Relaxed structures from a DFT study of the reaction In* + TiCl4(g) → [1 Ti in In's place, with 1 Cl adsorbed]* + InCl3(g) at a top In atom (originally bonded to 5 O) on bare bixbyite In2O3(111)

They can include metastable forms and reference structures, such as a clean host or a free molecule. Learned potentials proposed many of the starting structures, and made any amorphous part.

A slab (ClIn47O72Ti), relaxed in r2SCAN+rVV10 with the first 40 atoms held:
121
Lattice="14.3236 0 0 -7.1618 12.4046 0 0 0 27.5" pbc="T T F"
O -0.072 6.263 6
O 1.769 9.211 6
O -1.705 9.331 6
O 3.417 6.011 6.369
O -3.668 6.436 6.37
O 0.243 12.359 6.369
O 10.505 0.03 6.508
O 8.788 2.981 6.468
O 1.933 3.287 6.508
O 5.347 3.3 6.468
O 7.343 6.12 6.468
O 9.039 9.083 6.508
In -0.003 8.268 6.784
In 6.966 1.944 6.857
In 9.152 5.06 6.857
In 5.36 5.396 6.857
In -1.804 5.543 6.966
In 3.259 8.071 6.965
In -1.463 11.191 6.966
In 10.611 2.016 7.104
In 3.6 2.203 7.105
In 1.517 5.307 7.093
In 7.267 8.181 7.105
In -3.327 8.433 7.094
In 1.802 11.065 7.093
In 0.326 2.225 7.333
In -5.4 11.005 7.333
In 5.066 11.575 7.333
O 1.904 0.682 7.372
O 12.775 1.308 7.37
O 6.798 10.41 7.373
O 5.116 0.781 7.595
O 11.085 4.04 7.595
O 5.277 7.579 7.595
O -0.346 4.232 7.854
O 3.665 9.989 7.854
O -3.326 10.585 7.854
O 1.596 7.308 8.069
O -1.633 7.364 8.07
O 0.03 10.133 8.069
O 7.205 2.205 8.962
O 5.463 5.031 8.965
O 8.813 5.155 8.956
O 10.515 1.813 9.234
O 3.51 2.384 9.236
O 7.48 8.198 9.24
O 1.913 4.875 9.324
O -3.916 8.293 9.367
O 1.978 11.657 9.372
O 0.318 1.981 9.473
O -5.595 11.162 9.48
O 5.285 11.681 9.468
In 5.352 1.266 9.735
In 12.585 1.358 9.831
In 10.54 3.989 9.75
In 5.574 7.13 9.781
In 6.859 10.22 9.838
In 2.051 0.851 9.878
In -0.006 4.138 9.97
In 7.179 4.14 9.956
In -3.585 10.328 9.972
In 3.582 10.347 9.973
In 3.772 4.309 10.124
In 1.727 6.915 10.125
In -2.048 7.434 10.121
In 0.312 10.446 10.117
In 8.716 1.146 10.193
In 8.969 6.982 10.195
O 1.895 9.018 10.45
O -0.337 6.261 10.476
O -1.569 9.529 10.477
O -1.937 3.388 10.574
O 5.184 9.047 10.584
O -3.244 12.369 10.579
O 6.831 0.066 10.705
O 10.837 5.879 10.713
O 3.791 6.444 10.739
O 5.568 3.067 11.047
O 8.866 3.212 10.977
O 7.097 6.06 10.98
O 12.747 0.95 11.881
O 7.146 10.531 11.892
O 1.726 1 11.956
O 0.345 4.034 12.07
O -3.826 10.083 12.093
O 3.487 10.692 12.106
O 3.342 4.099 12.171
O 9.003 0.715 12.405
O 1.508 6.995 12.434
O 9.2 7.476 12.354
In -0.315 6.019 12.639
O -1.906 7.574 12.588
In 2.107 9.081 12.59
In -1.756 9.652 12.613
O 0.362 10.26 12.558
In 7.031 0.084 12.826
In 10.725 6.066 12.843
In -3.806 12.257 12.827
In -1.494 2.954 12.855
Ti 5.235 3.176 12.894
In 3.545 6.108 12.939
In 5.351 9.572 12.857
In 11.08 0.188 12.994
In 8.631 9.468 12.985
In 1.839 2.869 13.096
In 8.965 2.879 13.072
In 7.323 6.273 13.074
In 0.032 0.013 13.169
O 6.857 2.255 13.349
O 5.535 5.024 13.347
O 3.973 1.945 13.415
O -1.947 4.964 13.429
O 3.82 8.159 13.382
O -1.881 11.59 13.446
O 8.963 4.957 13.476
O 10.907 2.248 13.556
O 6.911 8.263 13.565
O 0.094 2.004 13.95
O -5.421 11.35 13.931
O 5.415 11.441 13.937
Cl 2.143 4.925 14.81

A slab (ClIn47O72Ti), relaxed in r2SCAN+rVV10 with the first 40 atoms held:
121
Lattice="14.3236 0 0 -7.1618 12.4046 0 0 0 27.5" pbc="T T F"
O -0.072 6.263 6
O 1.769 9.211 6
O -1.705 9.331 6
O 3.417 6.011 6.369
O -3.668 6.436 6.37
O 0.243 12.359 6.369
O 10.505 0.03 6.508
O 8.788 2.981 6.468
O 1.933 3.287 6.508
O 5.347 3.3 6.468
O 7.343 6.12 6.468
O 9.039 9.083 6.508
In -0.003 8.268 6.784
In 6.966 1.944 6.857
In 9.152 5.06 6.857
In 5.36 5.396 6.857
In -1.804 5.543 6.966
In 3.259 8.071 6.965
In -1.463 11.191 6.966
In 10.611 2.016 7.104
In 3.6 2.203 7.105
In 1.517 5.307 7.093
In 7.267 8.181 7.105
In -3.327 8.433 7.094
In 1.802 11.065 7.093
In 0.326 2.225 7.333
In -5.4 11.005 7.333
In 5.066 11.575 7.333
O 1.904 0.682 7.372
O 12.775 1.308 7.37
O 6.798 10.41 7.373
O 5.116 0.781 7.595
O 11.085 4.04 7.595
O 5.277 7.579 7.595
O -0.346 4.232 7.854
O 3.665 9.989 7.854
O -3.326 10.585 7.854
O 1.596 7.308 8.069
O -1.633 7.364 8.07
O 0.03 10.133 8.069
O 8.806 5.182 8.944
O 7.178 2.219 8.972
O 5.45 5.033 8.968
O 10.513 1.824 9.23
O 3.511 2.384 9.249
O 7.485 8.205 9.234
O -3.925 8.288 9.349
O 1.915 4.869 9.36
O 1.972 11.646 9.35
O 0.305 1.979 9.481
O -5.6 11.145 9.469
O 5.284 11.684 9.471
In 10.533 3.996 9.747
In 2.049 0.828 9.823
In 5.365 1.244 9.765
In 5.595 7.141 9.753
In 6.85 10.221 9.832
In 12.564 1.347 9.889
In -0.02 4.136 9.97
In 7.171 4.161 9.952
In -3.59 10.319 9.962
In 3.575 10.354 9.984
In 1.728 6.923 10.117
In -2.053 7.443 10.113
In 0.307 10.452 10.129
In 8.704 1.154 10.166
In 3.768 4.294 10.165
In 8.971 6.985 10.189
O -1.591 9.526 10.446
O -0.315 6.282 10.477
O 1.912 8.991 10.479
O -1.94 3.395 10.59
O 5.183 9.04 10.582
O -3.256 12.36 10.559
O 10.85 5.886 10.709
O 3.802 6.446 10.697
O 6.838 0.067 10.759
O 8.855 3.287 10.958
O 7.085 6.077 10.982
O 5.501 3.122 11.066
O 1.707 0.935 11.897
O 12.691 0.949 11.945
O 7.145 10.541 11.883
O 0.341 4.047 12.082
O -3.834 10.08 12.083
O 3.498 10.692 12.109
O 9.063 0.819 12.234
O 3.267 4.21 12.325
O 9.205 7.486 12.343
O 0.342 10.197 12.441
In -0.331 6.049 12.614
O 1.55 6.956 12.576
O -1.913 7.583 12.569
In 2.112 9.114 12.638
In -1.762 9.667 12.588
In 10.729 6.07 12.839
In 3.69 6.223 12.818
In -3.776 12.237 12.808
In 1.826 2.768 12.933
In -1.525 2.947 12.878
Ti 5.272 3.172 12.926
In 5.36 9.616 12.856
In 8.986 2.89 13.046
In 8.63 9.482 12.983
In 0.055 12.394 12.958
In 7.358 6.296 13.073
In 0.003 0.007 13.169
In 10.971 0.166 13.16
O 6.858 2.297 13.338
O 3.939 1.96 13.367
O -1.932 4.978 13.436
O 5.541 5.06 13.355
O 3.848 8.193 13.412
O -1.842 11.599 13.405
O 8.976 4.973 13.479
O 10.902 2.279 13.623
O 6.914 8.278 13.56
O 0.139 2.024 13.938
O -5.416 11.37 13.916
O 5.427 11.443 13.968
Cl 1.729 11.834 14.858

A slab (ClIn47O72Ti), relaxed in r2SCAN+rVV10 with the first 40 atoms held:
121
Lattice="14.3236 0 0 -7.1618 12.4046 0 0 0 27.5" pbc="T T F"
O -0.072 6.263 6
O 1.769 9.211 6
O -1.705 9.331 6
O 3.417 6.011 6.369
O -3.668 6.436 6.37
O 0.243 12.359 6.369
O 10.505 0.03 6.508
O 8.788 2.981 6.468
O 1.933 3.287 6.508
O 5.347 3.3 6.468
O 7.343 6.12 6.468
O 9.039 9.083 6.508
In -0.003 8.268 6.784
In 6.966 1.944 6.857
In 9.152 5.06 6.857
In 5.36 5.396 6.857
In -1.804 5.543 6.966
In 3.259 8.071 6.965
In -1.463 11.191 6.966
In 10.611 2.016 7.104
In 3.6 2.203 7.105
In 1.517 5.307 7.093
In 7.267 8.181 7.105
In -3.327 8.433 7.094
In 1.802 11.065 7.093
In 0.326 2.225 7.333
In -5.4 11.005 7.333
In 5.066 11.575 7.333
O 1.904 0.682 7.372
O 12.775 1.308 7.37
O 6.798 10.41 7.373
O 5.116 0.781 7.595
O 11.085 4.04 7.595
O 5.277 7.579 7.595
O -0.346 4.232 7.854
O 3.665 9.989 7.854
O -3.326 10.585 7.854
O 1.596 7.308 8.069
O -1.633 7.364 8.07
O 0.03 10.133 8.069
O 7.181 2.21 8.974
O 5.437 5.016 8.955
O 8.805 5.147 8.953
O 10.512 1.82 9.242
O 3.502 2.388 9.241
O 7.477 8.197 9.23
O 1.923 4.863 9.34
O -3.912 8.289 9.33
O 1.974 11.646 9.394
O 0.318 1.981 9.47
O -5.6 11.146 9.47
O 5.295 11.671 9.479
In 5.345 1.262 9.736
In 2.053 0.822 9.815
In 12.583 1.351 9.84
In 10.543 4.012 9.778
In 5.596 7.133 9.75
In 6.875 10.207 9.892
In -0.011 4.135 9.959
In 7.163 4.144 9.953
In -3.589 10.313 9.971
In 3.586 10.34 9.985
In 1.722 6.914 10.11
In -2.055 7.437 10.128
In 0.296 10.442 10.126
In 8.715 1.149 10.202
In 3.765 4.299 10.154
In 8.975 6.971 10.164
O -0.3 6.259 10.441
O 1.883 8.998 10.484
O -1.58 9.56 10.483
O -1.928 3.383 10.577
O 5.182 9.034 10.601
O -3.247 12.371 10.559
O 6.836 0.081 10.715
O 3.792 6.454 10.69
O 10.842 5.885 10.752
O 8.847 3.209 10.976
O 7.034 6.032 10.968
O 5.49 3.109 11.067
O 1.694 0.934 11.883
O 12.744 0.957 11.896
O 7.185 10.487 11.948
O 0.347 4.044 12.071
O -3.845 10.099 12.075
O 3.48 10.695 12.116
O 9.097 7.485 12.207
O 3.26 4.205 12.31
O 8.987 0.738 12.437
O -1.849 7.583 12.422
In -0.344 6.039 12.585
O 1.546 6.946 12.558
In 2.089 9.093 12.618
O 0.343 10.253 12.584
In -1.81 9.643 12.654
In 7.03 0.073 12.833
In 3.684 6.226 12.812
In -3.822 12.223 12.805
In 1.816 2.761 12.93
In -1.518 2.985 12.857
Ti 5.228 3.19 12.92
In 5.391 9.587 12.879
In 11.07 0.196 13.001
In 10.705 6.246 12.968
In 8.974 2.922 13.073
In 7.353 6.307 13.052
In 8.711 9.408 13.152
In -7.136 12.39 13.169
O 6.822 2.285 13.346
O 3.915 1.964 13.368
O -1.958 5.005 13.409
O 5.511 5.055 13.357
O 3.828 8.201 13.411
O -1.89 11.608 13.442
O 8.957 4.983 13.468
O 10.906 2.257 13.563
O 6.894 8.253 13.63
O 0.12 2.021 13.923
O -5.42 11.393 13.951
O 5.403 11.456 13.954
Cl -3.848 8.153 14.804

A slab (ClIn47O72Ti), relaxed in r2SCAN+rVV10 with the first 40 atoms held:
121
Lattice="14.3236 0 0 -7.1618 12.4046 0 0 0 27.5" pbc="T T F"
O -0.072 6.263 6
O 1.769 9.211 6
O -1.705 9.331 6
O 3.417 6.011 6.369
O -3.668 6.436 6.37
O 0.243 12.359 6.369
O 10.505 0.03 6.508
O 8.788 2.981 6.468
O 1.933 3.287 6.508
O 5.347 3.3 6.468
O 7.343 6.12 6.468
O 9.039 9.083 6.508
In -0.003 8.268 6.784
In 6.966 1.944 6.857
In 9.152 5.06 6.857
In 5.36 5.396 6.857
In -1.804 5.543 6.966
In 3.259 8.071 6.965
In -1.463 11.191 6.966
In 10.611 2.016 7.104
In 3.6 2.203 7.105
In 1.517 5.307 7.093
In 7.267 8.181 7.105
In -3.327 8.433 7.094
In 1.802 11.065 7.093
In 0.326 2.225 7.333
In -5.4 11.005 7.333
In 5.066 11.575 7.333
O 1.904 0.682 7.372
O 12.775 1.308 7.37
O 6.798 10.41 7.373
O 5.116 0.781 7.595
O 11.085 4.04 7.595
O 5.277 7.579 7.595
O -0.346 4.232 7.854
O 3.665 9.989 7.854
O -3.326 10.585 7.854
O 1.596 7.308 8.069
O -1.633 7.364 8.07
O 0.03 10.133 8.069
O 8.796 5.155 8.94
O 7.189 2.229 8.957
O 5.462 5.017 8.952
O 10.516 1.814 9.236
O 3.5 2.386 9.244
O 7.485 8.205 9.235
O 1.917 4.864 9.344
O -3.924 8.291 9.352
O 1.98 11.655 9.375
O 0.324 1.991 9.478
O -5.593 11.135 9.476
O 5.273 11.681 9.476
In 5.34 1.274 9.725
In 10.532 3.98 9.74
In 5.609 7.138 9.743
In 2.049 0.816 9.824
In 12.592 1.358 9.84
In 6.848 10.226 9.84
In 7.172 4.149 9.943
In -0.02 4.166 9.984
In -3.56 10.311 9.987
In 3.56 10.326 10.001
In 3.771 4.302 10.141
In 1.726 6.912 10.121
In -2.059 7.44 10.125
In 0.312 10.453 10.126
In 8.71 1.153 10.181
In 8.971 6.976 10.177
O -0.329 6.275 10.485
O 1.896 8.991 10.496
O -1.569 9.543 10.486
O -1.934 3.389 10.58
O 5.183 9.041 10.589
O -3.248 12.363 10.565
O 6.826 0.127 10.68
O 10.806 5.851 10.683
O 3.842 6.434 10.663
O 8.85 3.218 10.97
O 7.089 6.058 10.974
O 5.505 3.116 11.058
O 1.709 0.923 11.899
O 12.755 0.965 11.895
O 7.137 10.536 11.893
O 0.345 4.077 12.103
O -3.802 10.063 12.117
O 3.46 10.68 12.142
O 3.295 4.188 12.306
O 9.176 7.468 12.337
O 8.998 0.754 12.409
O 1.631 6.866 12.377
O -2.022 7.547 12.388
O 0.383 10.386 12.374
In -0.327 6.142 12.674
In 2.005 9.052 12.685
In -1.677 9.605 12.676
In 7.023 0.095 12.795
In 10.72 6.055 12.809
In 3.703 6.227 12.781
In -3.794 12.202 12.807
In 1.823 2.772 12.915
In -1.489 2.988 12.857
Ti 5.23 3.188 12.907
In 5.333 9.6 12.858
In 11.07 0.195 12.987
In 8.633 9.467 12.973
In 8.976 2.888 13.061
In 7.351 6.297 13.062
In 0.023 0.002 13.172
O 6.831 2.287 13.339
O 5.536 5.062 13.349
O 3.937 1.948 13.358
O -1.928 4.998 13.435
O 3.81 8.195 13.412
O -1.868 11.584 13.445
O 8.964 4.957 13.474
O 10.922 2.264 13.553
O 6.896 8.276 13.559
O 0.141 2.019 13.93
O -5.427 11.351 13.928
O 5.41 11.462 13.948
Cl 0.028 8.293 14.541
